Relaxed surfaces of PNi16Sn3TeCuSeGe (I4mm)

Miller indices refer to the conventional cell with roughly a = 3.7 Å, c = 45.4 Å. A slab's termination, or an adsorbate's site, needn't be the most stable one. Unless it was free, the lattice is the bulk crystal's, which may come from another functional.

A (001) slab (1 Cu, 1 Ge, 16 Ni, 1 P, 1 Se, 3 Sn and 1 Te atoms, net moment 0.4 μB), relaxed in r2SCAN with the first 13 atoms held:
24
Lattice="3.7088 0 0 0 3.7088 0 0 0 34.4198" pbc="T T F"
Ni 1.854 0 12.201
Ni 0 1.854 12.201
Ni 0 0 13.83
Ge 1.854 1.854 13.862
Ni 1.854 0 15.514
Ni 0 1.854 15.514
P 0 0 16.795
Ni 1.854 0 18.058
Ni 0 1.854 18.058
Ni 0 0 19.938
Sn 1.854 1.854 19.902
Ni 1.854 0 21.744
Ni 0 1.854 21.744
Se 0 0 7.119
Ni 1.854 0 8.512
Ni 0 1.854 8.512
Sn 1.854 1.854 10.335
Ni 0 0 10.386
Ni 0 0 23.574
Sn 1.854 1.854 23.57
Ni 1.854 0 25.391
Ni 0 1.854 25.391
Cu 1.854 1.854 27.022
Te 0 0 27.294

A (118) slab (5 Cu, 5 Ge, 80 Ni, 5 P, 5 Se, 15 Sn and 5 Te atoms, net moment 1.5 μB), relaxed in r2SCAN with the first 44 atoms held:
120
Lattice="5.245 0 0 2.6225 24.9302 0 0 0 26.2607" pbc="T T F"
Se 2.623 5.135 10.958
Ni 3.934 21.142 11.155
Ni 6.556 21.142 11.155
Ge 2.623 12.337 11.408
Ni 5.245 12.308 11.394
Sn 5.245 18.92 11.57
Ni 2.623 18.952 11.585
Ni 1.311 10.278 11.898
Ni 3.934 10.278 11.898
Ni 3.934 16.695 11.984
Ni 6.556 16.695 11.984
Te 2.623 1.667 12.24
Cu 5.245 1.786 12.295
Sn 5.245 8.033 12.302
Ni 2.623 8.082 12.325
P 5.245 14.997 12.642
Ni 1.311 5.837 12.729
Ni 3.934 5.837 12.729
Ni 3.934 24.465 12.697
Ni 6.556 24.465 12.697
Ni 2.623 22.231 13.106
Sn 5.245 22.263 13.121
Se 5.245 4.032 13.337
Ni 3.934 13.284 13.292
Ni 6.556 13.284 13.292
Ni 3.934 20.039 13.535
Ni 6.556 20.039 13.535
Ni 2.623 11.204 13.773
Ge 5.245 11.234 13.787
Sn 2.623 17.816 13.949
Ni 5.245 17.849 13.964
Ni 1.311 9.175 14.277
Ni 3.934 9.175 14.277
Ni 3.934 15.591 14.363
Ni 6.556 15.591 14.363
Te 5.245 0.563 14.619
Cu 2.623 0.682 14.674
Sn 2.623 6.93 14.681
Ni 5.245 6.978 14.704
P 2.623 13.894 15.021
Ni 1.311 4.733 15.108
Ni 3.934 4.733 15.108
Ni 3.934 23.362 15.076
Ni 6.556 23.362 15.076
Te 2.623 3.407 6.729
Sn 5.245 10.17 7.262
Cu 5.245 3.896 7.413
Ni 1.329 12.362 7.433
Ni 3.916 12.362 7.433
Ni 2.623 10.301 7.691
Ni 1.297 1.649 7.947
Ni 3.948 1.649 7.947
Ni 1.336 8.15 8
Ni 3.909 8.15 8
P 5.245 17.048 8.071
Sn 5.245 24.367 8.183
Se 5.245 6.296 8.352
Ni 2.623 24.468 8.469
Ni 3.944 15.413 8.691
Ni 6.546 15.413 8.691
Ni 3.967 22.243 8.905
Ni 6.523 22.243 8.905
Sn 2.623 20.046 9.029
Ge 5.245 13.434 9.108
Ni 2.623 13.347 9.165
Ni 5.245 20.087 9.28
Cu 2.623 3.1 9.553
Ni 1.273 11.295 9.567
Ni 3.972 11.295 9.567
Ni 3.914 17.821 9.59
Ni 6.576 17.821 9.59
Te 5.245 2.749 9.793
Sn 2.623 9.081 9.958
Ni 5.245 9.166 9.972
Ni 1.345 0.657 10.305
Ni 3.9 0.657 10.305
Ni 1.276 6.892 10.292
Ni 3.969 6.892 10.292
P 2.623 16.125 10.284
Ni 5.245 23.366 10.73
Sn 2.623 23.383 10.772
Ni 3.919 14.389 10.986
Ni 6.571 14.389 10.986
Sn 2.623 21.148 15.452
Ni 5.245 21.113 15.485
Ni 1.294 12.239 15.631
Ni 3.951 12.239 15.631
Se 2.623 2.914 15.708
Ni 3.966 18.962 15.905
Ni 6.524 18.962 15.905
Ni 5.245 10.145 16.065
Ge 2.623 10.183 16.109
Sn 5.245 16.728 16.293
Ni 2.623 16.771 16.339
Ni 1.29 8.065 16.637
Ni 3.955 8.065 16.637
Ni 3.904 14.554 16.701
Ni 6.586 14.554 16.701
Ni 2.623 5.837 16.995
Sn 5.245 5.872 17.198
Te 5.245 24.141 17.234
Cu 2.623 24.464 17.288
Ni 1.271 3.619 17.375
Ni 3.974 3.619 17.375
P 5.245 12.844 17.367
Ni 3.873 22.098 17.421
Ni 6.617 22.098 17.421
Ni 2.623 19.908 17.746
Ni 1.368 11.199 17.93
Ni 3.877 11.199 17.93
Sn 5.245 20.056 18.132
Se 5.245 1.898 18.185
Ni 3.925 17.843 18.178
Ni 6.565 17.843 18.178
Ni 2.623 9.141 18.348
Ge 5.245 9.284 18.334
Ni 5.245 15.64 18.617
Ni 3.863 13.524 18.882
Ni 6.627 13.524 18.882
Sn 2.623 15.776 18.926

A (101) slab (3 Cu, 3 Ge, 48 Ni, 3 P, 3 Se, 9 Sn and 3 Te atoms, net moment 1.4 μB), relaxed in r2SCAN with the first 26 atoms held:
72
Lattice="3.7088 0 0 -1.8544 22.6917 0 0 0 25.0432" pbc="T T F"
Te 0 10.015 10.51
Ni 1.854 13.99 10.836
Sn 0 15.797 10.985
Ni 1.854 17.657 11.137
Ge 0 19.313 11.273
Ni 1.854 20.959 11.408
Ni 0 0.803 11.616
Sn 1.854 2.641 11.766
Ni 0 4.476 11.917
Sn 1.854 6.314 12.068
Ni 0 8.127 12.216
Cu 1.854 9.994 12.369
Se 1.854 12.461 12.572
Ni 0 13.838 12.685
Ni 1.854 15.698 12.837
Ni 0 17.505 12.985
Ni 1.854 19.129 13.118
Ni 0 20.808 13.256
P 1.854 22.084 13.361
Ni 1.854 0.651 13.464
Ni 0 2.525 13.618
Ni 1.854 4.325 13.765
Ni 0 6.127 13.913
Ni 1.854 7.975 14.064
Te 0 9.711 14.207
Ni 1.854 13.687 14.533
Sn 0 16.265 7.174
Ni 1.854 14.581 7.311
Ni 1.854 18.077 7.602
Ge 0 19.628 7.679
Ni 1.854 21.072 7.874
Sn 1.854 2.993 7.973
Ni 0 1.219 8.14
Sn 1.854 6.639 8.215
Ni 0 4.801 8.393
Cu 1.854 10.093 8.534
Ni 0 8.342 8.636
Se 1.854 12.763 8.724
Ni 0 14.168 8.952
Ni 1.854 16.085 9.173
Ni 0 17.806 9.331
Ni 1.854 19.404 9.559
Ni 0 21.14 9.613
P 1.854 22.384 9.662
Ni 1.854 0.977 9.776
Ni 0 2.891 9.951
Ni 1.854 4.656 10.073
Ni 0 6.429 10.226
Ni 1.854 8.258 10.357
Sn 0 15.483 14.66
Ni 1.854 17.351 14.764
Ge 0 19.038 14.918
Ni 1.854 20.68 15.049
Ni 0 0.494 15.29
Sn 1.854 2.304 15.466
Ni 0 4.172 15.582
Sn 1.854 6.04 15.697
Ni 0 7.916 15.973
Ni 0 13.578 16.321
Ni 1.854 15.469 16.397
Cu 1.854 9.712 16.452
Se 1.854 12.285 16.489
Ni 0 17.256 16.464
Ni 1.854 18.801 16.637
Ni 0 20.555 16.759
Ni 1.854 0.283 17.034
P 1.854 21.754 17.021
Ni 0 2.317 17.218
Ni 1.854 4.062 17.312
Ni 0 5.751 17.472
Ni 1.854 7.404 17.763
Te 0 8.824 18.398

A (103) slab (3 Cu, 3 Ge, 48 Ni, 3 P, 3 Se, 9 Sn and 3 Te atoms, net moment 0.7 μB), relaxed in r2SCAN with the first 33 atoms held:
72
Lattice="3.7088 0 0 -1.8544 23.29 0 0 0 27.733" pbc="T T F"
Cu 1.854 7.965 11.621
Ni 1.854 15.727 11.62
Ni 0 0.393 11.668
Ge 0 17.34 12.017
Ni 1.854 2.147 12.099
Se 1.854 10.369 12.212
Ni 1.854 18.944 12.412
Ni 0 3.902 12.531
Ni 0 11.711 12.542
Ni 1.854 5.703 12.974
Ni 1.854 13.523 12.988
Ni 1.854 21.414 13.019
Te 0 7.395 13.39
Ni 0 15.284 13.421
Sn 0 23.205 13.46
Ni 1.854 16.866 13.81
Ni 0 1.704 13.9
Ni 0 18.501 14.212
Sn 1.854 3.494 14.34
Ni 1.854 11.268 14.343
P 1.854 19.745 14.518
Ni 0 5.26 14.775
Sn 0 13.029 14.776
Ni 0 20.971 14.82
Cu 1.854 7.079 15.222
Ni 1.854 14.841 15.222
Ni 1.854 22.797 15.269
Ge 0 16.454 15.619
Ni 1.854 1.261 15.701
Se 1.854 9.484 15.814
Ni 1.854 18.058 16.013
Ni 0 3.016 16.132
Ni 0 10.825 16.144
Ni 1.854 13.465 7.302
Sn 0 15.109 7.44
Ni 1.854 16.753 8.19
Se 1.854 11.48 8.429
Ge 0 18.254 8.511
Ni 0 12.794 8.864
Ni 1.854 19.631 8.939
Ni 1.854 14.55 9.433
Ni 1.854 22.335 9.614
Sn 1.854 0.834 9.75
Ni 0 16.18 9.861
Ni 1.854 17.708 10.343
Ni 0 2.556 10.475
Sn 1.854 4.414 10.618
Ni 1.854 12.165 10.665
Ni 0 19.403 10.67
P 1.854 20.622 10.921
Sn 0 13.909 11.187
Ni 0 21.868 11.222
Ni 0 6.054 11.289
Ni 1.854 12.694 16.487
Ni 1.854 4.832 16.606
Ni 1.854 20.505 16.599
Ni 0 14.448 16.868
Sn 0 22.254 17.042
Te 0 6.371 17.266
Ni 1.854 15.963 17.294
Ni 0 0.761 17.41
Ni 0 17.68 17.671
Sn 1.854 2.54 17.916
P 1.854 18.836 18.111
Ni 0 20.03 18.309
Ni 0 4.203 18.418
Ni 1.854 21.963 18.784
Ni 1.854 0.286 19.186
Ni 0 1.666 19.609
Cu 1.854 5.077 19.557
Ni 1.854 2.714 20.448
Te 0 4.132 21.214

A (118) slab (5 Cu, 5 Ge, 80 Ni, 5 P, 5 Se, 15 Sn and 5 Te atoms, net moment 1.1 μB), relaxed in r2SCAN with the first 48 atoms held:
120
Lattice="5.245 0 0 2.6225 24.9302 0 0 0 26.9188" pbc="T T F"
Ni 3.934 21.142 11.155
Ni 6.556 21.142 11.155
Ge 2.623 12.337 11.408
Ni 5.245 12.308 11.394
Sn 5.245 18.92 11.57
Ni 2.623 18.952 11.585
Ni 1.311 10.278 11.898
Ni 3.934 10.278 11.898
Ni 3.934 16.695 11.984
Ni 6.556 16.695 11.984
Te 2.623 1.667 12.24
Cu 5.245 1.786 12.295
Sn 5.245 8.033 12.302
Ni 2.623 8.082 12.325
P 5.245 14.997 12.642
Ni 1.311 5.837 12.729
Ni 3.934 5.837 12.729
Ni 3.934 24.465 12.697
Ni 6.556 24.465 12.697
Ni 2.623 22.231 13.106
Sn 5.245 22.263 13.121
Se 5.245 4.032 13.337
Ni 3.934 13.284 13.292
Ni 6.556 13.284 13.292
Ni 3.934 20.039 13.535
Ni 6.556 20.039 13.535
Ni 2.623 11.204 13.773
Ge 5.245 11.234 13.787
Sn 2.623 17.816 13.949
Ni 5.245 17.849 13.964
Ni 1.311 9.175 14.277
Ni 3.934 9.175 14.277
Ni 3.934 15.591 14.363
Ni 6.556 15.591 14.363
Te 5.245 0.563 14.619
Cu 2.623 0.682 14.674
Sn 2.623 6.93 14.681
Ni 5.245 6.978 14.704
P 2.623 13.894 15.021
Ni 1.311 4.733 15.108
Ni 3.934 4.733 15.108
Ni 3.934 23.362 15.076
Ni 6.556 23.362 15.076
Ni 5.245 21.127 15.485
Sn 2.623 21.159 15.5
Se 2.623 2.928 15.716
Ni 1.311 12.18 15.671
Ni 3.934 12.18 15.671
Te 2.623 3.387 6.715
Sn 5.245 10.169 7.27
Cu 5.245 3.877 7.406
Ni 1.324 12.365 7.434
Ni 3.921 12.365 7.434
Ni 2.623 10.304 7.682
Ni 1.3 1.631 7.946
Ni 3.945 1.631 7.946
Ni 1.338 8.148 7.998
Ni 3.907 8.148 7.998
Sn 5.245 24.336 8.186
Se 5.245 6.294 8.343
Ni 2.623 24.464 8.47
Ni 3.983 15.445 8.772
Ni 6.507 15.445 8.772
Ni 3.952 22.218 8.91
Ni 6.538 22.218 8.91
Sn 2.623 19.967 8.992
Ni 2.623 13.383 9.141
Ge 5.245 13.464 9.107
Ni 5.245 20.102 9.299
Cu 2.623 3.101 9.526
Ni 1.279 11.319 9.564
Ni 3.966 11.319 9.564
Ni 3.979 17.83 9.623
Ni 6.511 17.83 9.623
Te 5.245 2.737 9.787
Sn 2.623 9.094 9.954
Ni 5.245 9.182 9.969
Ni 1.346 0.65 10.304
Ni 3.899 0.65 10.304
Ni 1.275 6.902 10.284
Ni 3.971 6.902 10.284
P 2.623 16.197 10.265
Ni 5.245 23.363 10.728
Sn 2.623 23.376 10.773
Se 2.623 5.138 10.907
Ni 3.909 14.393 10.998
Ni 6.581 14.393 10.998
Ni 3.961 18.971 15.908
Ni 6.529 18.971 15.908
Ge 2.623 10.139 16.14
Ni 5.245 10.107 16.088
Sn 5.245 16.745 16.282
Ni 2.623 16.766 16.339
Ni 1.301 8.022 16.639
Ni 3.944 8.022 16.639
Ni 3.9 14.556 16.715
Ni 6.59 14.556 16.715
Ni 2.623 5.818 16.998
Sn 5.245 5.843 17.199
Te 5.245 24.17 17.227
Cu 2.623 24.466 17.304
Ni 1.272 3.605 17.388
Ni 3.974 3.605 17.388
P 5.245 12.899 17.361
Ni 3.88 22.127 17.444
Ni 6.61 22.127 17.444
Ni 2.623 19.939 17.764
Ni 1.288 11.202 17.985
Ni 3.957 11.202 17.985
Sn 5.245 20.07 18.134
Se 5.245 1.892 18.204
Ni 3.911 17.866 18.166
Ni 6.579 17.866 18.166
Ge 5.245 9.175 18.309
Ni 2.623 9.186 18.351
Ni 5.245 15.693 18.589
Sn 2.623 15.781 18.914
Ni 3.92 13.541 18.976
Ni 6.57 13.541 18.976
P 2.623 11.885 19.549

A (116) slab (5 Cu, 5 Ge, 80 Ni, 5 P, 5 Se, 15 Sn and 5 Te atoms, net moment 5.8 μB), relaxed in r2SCAN with the first 66 atoms held:
120
Lattice="5.245 0 0 0 23.9452 0 0 0 29.529" pbc="T T F"
Se 2.623 12.24 11.398
Ni 2.623 5.519 11.837
Sn 0 5.552 11.849
Ni 1.311 17.451 11.823
Ni 3.934 17.451 11.823
P 0 22.22 12.094
Sn 0 15.257 12.448
Ni 1.311 3.38 12.481
Ni 3.934 3.38 12.481
Ni 2.623 15.307 12.466
Ni 1.311 20.58 12.911
Ni 3.934 20.58 12.911
Te 2.623 8.916 13.019
Ni 0 1.244 13.127
Sn 2.623 1.21 13.115
Cu 0 9.04 13.062
Ni 1.311 13.114 13.091
Ni 3.934 13.114 13.091
Ge 0 18.589 13.607
Ni 2.623 18.559 13.597
Ni 1.311 6.84 13.685
Ni 3.934 6.84 13.685
Ni 1.311 22.982 13.747
Ni 3.934 22.982 13.747
Se 0 11.378 13.875
Ni 0 4.657 14.314
Sn 2.623 4.691 14.326
Ni 1.311 16.589 14.3
Ni 3.934 16.589 14.3
P 2.623 21.359 14.571
Ni 0 14.446 14.942
Sn 2.623 14.395 14.925
Ni 1.311 2.519 14.958
Ni 3.934 2.519 14.958
Ni 1.311 19.718 15.388
Ni 3.934 19.718 15.388
Te 0 8.054 15.496
Cu 2.623 8.178 15.539
Sn 0 0.348 15.592
Ni 2.623 0.382 15.604
Ni 1.311 12.252 15.568
Ni 3.934 12.252 15.568
Ni 0 17.697 16.074
Ge 2.623 17.727 16.084
Ni 1.311 5.978 16.162
Ni 3.934 5.978 16.162
Ni 1.311 22.121 16.224
Ni 3.934 22.121 16.224
Se 2.623 10.517 16.352
Sn 0 3.829 16.802
Ni 2.623 3.795 16.791
Ni 1.311 15.727 16.777
Ni 3.934 15.727 16.777
P 0 20.497 17.048
Ni 1.311 1.657 17.435
Ni 3.934 1.657 17.435
Sn 0 13.534 17.402
Ni 2.623 13.584 17.419
Ni 1.311 18.857 17.865
Ni 3.934 18.857 17.865
Te 2.623 7.193 17.973
Cu 0 7.316 18.016
Ni 1.311 11.39 18.045
Ni 3.934 11.39 18.045
Sn 2.623 23.432 18.069
Ni 0 23.466 18.08
P 0 23.731 7.51
Ni 1.272 22.139 8.197
Ni 3.973 22.139 8.197
Ge 0 20.132 8.726
Ni 2.623 20.149 8.848
Ni 1.319 0.663 8.964
Ni 3.926 0.663 8.964
Ni 1.28 18.228 9.478
Ni 3.965 18.228 9.478
Sn 2.623 16.039 9.72
P 2.623 23.013 9.687
Te 0 9.262 9.851
Ni 0 16.164 10.084
Cu 2.623 9.841 10.545
Ni 1.317 21.396 10.532
Ni 3.928 21.396 10.532
Sn 0 2.179 10.581
Ni 2.623 2.05 10.718
Ni 1.312 14.043 10.668
Ni 3.933 14.043 10.668
Ni 0 19.395 11.169
Ge 2.623 19.394 11.184
Ni 1.32 7.691 11.264
Ni 3.925 7.691 11.264
Ni 1.3 23.836 11.312
Ni 3.945 23.836 11.312
Ni 2.623 16.866 18.463
Ge 0 16.92 18.576
Ni 1.362 21.243 18.632
Ni 3.883 21.243 18.632
Ni 1.287 5.174 18.714
Ni 3.958 5.174 18.714
Se 0 9.651 18.846
Ni 1.298 14.904 19.127
Ni 3.947 14.904 19.127
Sn 2.623 2.975 19.232
Ni 0 2.936 19.269
Ni 0 12.691 19.786
Ni 1.241 0.799 19.858
Ni 4.004 0.799 19.858
Sn 2.623 12.854 20.04
Ni 1.364 10.573 20.4
Ni 3.881 10.573 20.4
Ni 2.623 22.616 20.441
Sn 0 22.264 20.554
Cu 2.623 6.508 20.733
Te 0 6.162 20.788
Ni 1.385 4.14 21.107
Ni 3.86 4.14 21.107
Se 2.623 8.944 21.394
Ni 2.623 1.992 21.614
Sn 0 2.197 21.983
Ni 1.333 23.928 22.029
Ni 3.912 23.928 22.029

A (116) slab (5 Cu, 5 Ge, 80 Ni, 5 P, 5 Se, 15 Sn and 5 Te atoms, net moment 1.7 μB), relaxed in r2SCAN with the first 43 atoms held:
120
Lattice="5.245 0 0 0 23.9452 0 0 0 26.9355" pbc="T T F"
Ge 0 15.142 11.401
Ni 2.623 15.112 11.391
Ni 1.311 3.393 11.479
Ni 3.934 3.393 11.479
Ni 1.311 19.536 11.541
Ni 3.934 19.536 11.541
Se 0 7.932 11.669
Ni 0 1.21 12.108
Sn 2.623 1.244 12.12
Ni 1.311 13.142 12.094
Ni 3.934 13.142 12.094
P 2.623 17.912 12.365
Sn 2.623 10.949 12.719
Ni 0 10.999 12.737
Ni 1.311 23.017 12.752
Ni 3.934 23.017 12.752
Ni 1.311 16.272 13.182
Ni 3.934 16.272 13.182
Te 0 4.608 13.29
Cu 2.623 4.731 13.333
Ni 1.311 8.805 13.362
Ni 3.934 8.805 13.362
Sn 0 20.847 13.386
Ni 2.623 20.881 13.398
Ni 0 14.25 13.868
Ge 2.623 14.281 13.878
Ni 1.311 2.532 13.956
Ni 3.934 2.532 13.956
Ni 1.311 18.674 14.018
Ni 3.934 18.674 14.018
Se 2.623 7.07 14.146
Ni 2.623 0.349 14.585
Sn 0 0.382 14.597
Ni 1.311 12.281 14.571
Ni 3.934 12.281 14.571
P 0 17.05 14.842
Sn 0 10.087 15.196
Ni 2.623 10.137 15.213
Ni 1.311 22.156 15.229
Ni 3.934 22.156 15.229
Ni 1.311 15.41 15.659
Ni 3.934 15.41 15.659
Te 2.623 3.746 15.767
Ni 1.297 14.786 7.441
Ni 3.948 14.786 7.441
Sn 2.623 12.586 7.486
Te 0 5.881 7.621
Ni 0 12.759 7.895
Ni 1.392 0.595 8.096
Ni 3.853 0.595 8.096
Sn 0 22.355 8.231
Cu 2.623 6.449 8.277
Ni 1.287 10.653 8.422
Ni 3.958 10.653 8.422
Ni 1.355 17.932 8.448
Ni 3.89 17.932 8.448
Ni 2.623 22.513 8.567
Ni 1.352 4.286 8.979
Ni 3.893 4.286 8.979
Se 2.623 8.851 8.968
Ge 2.623 16.019 9.008
Ni 0 15.941 9.055
Ni 1.37 20.354 9.097
Ni 3.875 20.354 9.097
Sn 0 2.191 9.525
Ni 2.623 2.124 9.624
Ni 1.346 13.938 9.668
Ni 3.899 13.938 9.668
P 0 18.81 9.886
Sn 0 11.768 10.277
Ni 2.623 11.859 10.286
Ni 1.272 23.853 10.322
Ni 3.973 23.853 10.322
Cu 0 5.752 10.527
Te 2.623 5.454 10.763
Ni 1.342 9.624 10.835
Ni 3.903 9.624 10.835
Ni 1.291 17.141 10.793
Ni 3.954 17.141 10.793
Ni 0 21.746 10.904
Sn 2.623 21.688 10.934
Ni 1.328 7.931 15.845
Ni 3.917 7.931 15.845
Ni 0 20.029 15.892
Sn 2.623 20.013 15.855
Cu 0 3.796 15.993
Ge 0 13.419 16.326
Ni 2.623 13.384 16.279
Ni 1.3 1.704 16.513
Ni 3.945 1.704 16.513
Ni 1.287 17.862 16.464
Ni 3.958 17.862 16.464
Se 0 6.184 16.621
Ni 1.32 11.366 17.037
Ni 3.925 11.366 17.037
Ni 0 23.446 17.031
Sn 2.623 23.462 17.02
P 2.623 16.272 17.272
Ni 0 9.204 17.606
Ni 1.278 21.305 17.714
Ni 3.967 21.305 17.714
Sn 2.623 9.255 17.811
Ni 1.333 14.647 18.051
Ni 3.912 14.647 18.051
Ni 1.346 7.048 18.217
Ni 3.899 7.048 18.217
Ni 2.623 19.19 18.262
Sn 0 19.214 18.489
Te 0 2.704 18.595
Cu 2.623 3.027 18.557
Ni 0 12.691 18.633
Ge 2.623 12.668 18.586
Ni 1.307 17.046 18.831
Ni 3.938 17.046 18.831
Ni 1.389 0.693 18.896
Ni 3.856 0.693 18.896
Se 2.623 5.437 19.22
Ni 2.623 22.517 19.412
P 0 15.448 19.564
Sn 0 22.627 19.624

A (114) slab (5 Cu, 5 Ge, 80 Ni, 5 P, 5 Se, 15 Sn and 5 Te atoms, net moment 5.5 μB), relaxed in r2SCAN with the first 44 atoms held:
120
Lattice="5.245 0 0 2.6225 23.216 0 0 0 26.7587" pbc="T T F"
Ni 1.311 3.931 11.422
Ni 3.934 3.931 11.422
Te 2.623 9.492 11.366
Cu 5.245 9.62 11.395
P 2.623 22.03 11.581
Ni 3.934 17.258 11.821
Ni 6.556 17.258 11.821
Se 5.245 12.032 11.955
Ni 1.311 7.499 12.249
Ni 3.934 7.499 12.249
Sn 2.623 1.84 12.283
Ni 5.245 1.876 12.291
Ni 3.934 20.486 12.569
Ni 6.556 20.486 12.569
Sn 2.623 15.144 12.676
Ni 5.245 15.196 12.688
Sn 2.623 5.43 13.116
Ni 5.245 5.396 13.108
Ni 3.934 22.964 13.144
Ni 6.556 22.964 13.144
Ni 3.934 13.081 13.544
Ni 6.556 13.081 13.544
Ni 5.245 18.549 13.466
Ge 2.623 18.58 13.473
Te 5.245 8.9 13.92
Cu 2.623 9.027 13.95
Ni 1.311 3.338 13.977
Ni 3.934 3.338 13.977
P 5.245 21.437 14.136
Ni 3.934 16.666 14.375
Ni 6.556 16.666 14.375
Se 2.623 11.439 14.509
Sn 5.245 1.248 14.838
Ni 2.623 1.283 14.846
Ni 1.311 6.907 14.804
Ni 3.934 6.907 14.804
Ni 3.934 19.893 15.124
Ni 6.556 19.893 15.124
Ni 2.623 14.603 15.243
Sn 5.245 14.551 15.231
Ni 2.623 4.803 15.662
Sn 5.245 4.838 15.67
Ni 3.934 22.371 15.699
Ni 6.556 22.371 15.699
Sn 2.623 2.834 7.134
Ni 5.245 2.973 7.334
Ni 1.351 8.413 7.264
Ni 3.894 8.413 7.264
Sn 2.623 16.323 7.49
Ni 5.245 16.404 7.721
Sn 2.623 6.342 7.825
Ni 3.858 21.612 7.76
Ni 6.632 21.612 7.76
Ni 1.246 0.884 8.115
Ni 3.999 0.884 8.115
Ni 5.245 6.497 8.079
Te 5.245 10.134 8.357
Ni 3.981 14.378 8.449
Ni 6.509 14.378 8.449
Ge 2.623 19.715 8.477
Ni 5.245 19.675 8.475
Cu 2.623 10.195 8.588
Ni 1.329 4.45 8.866
Ni 3.916 4.45 8.866
P 5.245 22.66 9.042
Se 2.623 12.673 9.181
Ni 3.9 17.824 9.273
Ni 6.59 17.824 9.273
Ni 1.309 8.14 9.651
Ni 3.936 8.14 9.651
Ni 2.623 2.447 9.772
Sn 5.245 2.398 9.78
Ni 3.96 21.07 10.119
Ni 6.53 21.07 10.119
Sn 5.245 15.733 10.173
Ni 2.623 15.793 10.185
Ni 2.623 6.02 10.506
Ni 1.316 0.324 10.624
Ni 3.929 0.324 10.624
Sn 5.245 6.023 10.554
Ni 3.912 13.637 10.942
Ni 6.578 13.637 10.942
Ni 2.623 19.128 10.935
Ge 5.245 19.144 10.935
Ni 2.623 17.938 15.981
Ge 5.245 18.001 16.002
Ni 3.931 12.474 16.113
Ni 6.559 12.474 16.113
Ni 1.334 2.763 16.494
Ni 3.911 2.763 16.494
Te 2.623 8.3 16.533
Cu 5.245 8.307 16.738
P 2.623 20.868 16.651
Ni 3.936 16.057 16.857
Ni 6.554 16.057 16.857
Se 5.245 10.781 17.038
Ni 5.245 0.665 17.398
Ni 1.341 6.311 17.392
Ni 3.904 6.311 17.392
Sn 2.623 0.605 17.519
Ni 3.892 19.322 17.606
Ni 6.598 19.322 17.606
Ni 5.245 13.939 17.808
Sn 2.623 13.845 17.937
Ni 3.914 21.752 18.169
Ni 6.576 21.752 18.169
Sn 2.623 4.298 18.343
Ni 5.245 4.338 18.262
Ge 2.623 17.446 18.48
Ni 5.245 17.535 18.47
Ni 3.933 11.74 18.606
Ni 6.557 11.74 18.606
Ni 1.192 2.265 18.813
Ni 4.053 2.265 18.813
P 5.245 20.23 19.042
Cu 2.623 7.942 19.104
Ni 3.993 15.609 19.167
Ni 6.497 15.609 19.167
Te 5.245 6.644 19.487
Se 2.623 10.257 19.749

A (112) slab (4 Cu, 4 Ge, 64 Ni, 4 P, 4 Se, 12 Sn and 4 Te atoms, net moment 1.9 μB), relaxed in r2SCAN with the first 37 atoms held:
96
Lattice="5.245 0 0 0 22.7673 0 0 0 24.3322" pbc="T T F"
Ni 0 19.217 10.148
Ni 1.311 8.1 10.179
Ni 3.934 8.1 10.179
Ge 2.623 19.249 10.151
P 0 22.162 10.489
Sn 2.623 2.481 10.847
Ni 1.311 13.792 10.839
Ni 3.934 13.792 10.839
Ni 0 2.517 10.851
Ni 0 6.106 11.268
Sn 2.623 6.142 11.272
Ni 1.311 17.447 11.263
Ni 3.934 17.447 11.263
Ni 1.311 20.738 11.644
Ni 3.934 20.738 11.644
Te 0 9.679 11.682
Cu 2.623 9.809 11.697
Ni 1.311 0.498 11.937
Ni 3.934 0.498 11.937
Se 2.623 12.269 11.982
Ni 1.311 4.159 12.362
Ni 3.934 4.159 12.362
Sn 0 15.442 12.35
Ni 2.623 15.495 12.356
Ni 1.311 7.798 12.784
Ni 3.934 7.798 12.784
Ge 0 18.946 12.756
Ni 2.623 18.915 12.753
P 2.623 21.86 13.094
Ni 1.311 13.49 13.444
Ni 3.934 13.49 13.444
Sn 0 2.179 13.452
Ni 2.623 2.215 13.456
Sn 0 5.84 13.877
Ni 2.623 5.804 13.873
Ni 1.311 17.145 13.868
Ni 3.934 17.145 13.868
Sn 0 16.046 7.039
Ni 2.623 16.134 7.272
Ni 1.429 4.616 7.424
Ni 3.816 4.616 7.424
Ni 1.314 8.278 7.739
Ni 3.931 8.278 7.739
Ni 2.623 19.544 7.713
Ge 0 19.515 7.751
P 2.623 22.438 7.968
Sn 0 2.617 8.084
Ni 1.342 14.237 8.237
Ni 3.903 14.237 8.237
Ni 2.623 2.706 8.324
Sn 0 6.355 8.59
Ni 2.623 6.372 8.674
Te 2.623 10.066 8.738
Ni 1.297 17.713 8.657
Ni 3.948 17.713 8.657
Cu 0 10.12 8.897
Ni 1.311 21.065 9.099
Ni 3.934 21.065 9.099
Se 0 12.647 9.205
Ni 1.306 0.789 9.341
Ni 3.939 0.789 9.341
Ni 1.283 4.425 9.799
Ni 3.962 4.425 9.799
Sn 2.623 15.743 9.799
Ni 0 15.833 9.795
Ni 1.304 20.467 14.167
Ni 3.941 20.467 14.167
Te 2.623 9.349 14.36
Ni 1.326 0.214 14.493
Ni 3.919 0.214 14.493
Cu 0 9.399 14.517
Se 0 11.909 14.556
Ni 1.309 3.853 14.99
Ni 3.936 3.853 14.99
Ni 0 15.133 14.992
Sn 2.623 15.065 15.125
Ni 0 18.684 15.255
Ge 2.623 18.704 15.33
Ni 1.342 7.485 15.434
Ni 3.903 7.485 15.434
P 0 21.533 15.649
Ni 0 1.871 16.001
Ni 1.317 13.026 16.002
Ni 3.928 13.026 16.002
Sn 2.623 1.945 16.162
Ni 1.26 16.932 16.235
Ni 3.986 16.932 16.235
Ni 0 5.604 16.444
Sn 2.623 5.459 16.535
Ni 1.349 20.169 16.665
Ni 3.896 20.169 16.665
Cu 2.623 9.291 16.949
Ni 1.338 22.645 16.908
Ni 3.907 22.645 16.908
Se 2.623 11.668 17.293
Te 0 8.012 17.482
